Relaxed crystal structures

La2OS2 (P21/c), relaxed in r2SCAN:
{"group": "P2_1/c", "cell": {"a": 8.712, "b": 7.339, "c": 7.2, "beta": 98.09}, "sites": [["La", "4e", 0.083, 0.1306, 0.3098], ["La", "4e", 0.3606, 0.5558, 0.2474], ["O", "4e", 0.117, 0.0876, 0.65], ["S", "4e", 0.1717, 0.6522, 0.554], ["S", "4e", 0.421, 0.2269, 0.4731]]}

LaScTeSe2 (Pnma), relaxed in r2SCAN:
{"group": "Pnma", "cell": {"a": 7.55, "b": 10.904, "c": 6.897}, "sites": [["La", "4c", 0.091, 0.25, 0.9134], ["Sc", "4b", 0, 0, 0.5], ["Te", "4c", 0.4668, 0.25, 0.1335], ["Se", "8d", 0.3086, 0.0628, 0.684]]}

LaScSe3 (Pnma), relaxed in r2SCAN:
{"group": "Pnma", "cell": {"a": 8.508, "b": 4.108, "c": 14.132}, "sites": [["La", "4c", 0.4152, 0.25, 0.6739], ["Sc", "4c", 0.1607, 0.25, 0.4475], ["Se", "4c", 0.3094, 0.25, 0.2844], ["Se", "4c", 0.1568, 0.25, 0.0152], ["Se", "4c", 0.0191, 0.25, 0.6145]]}
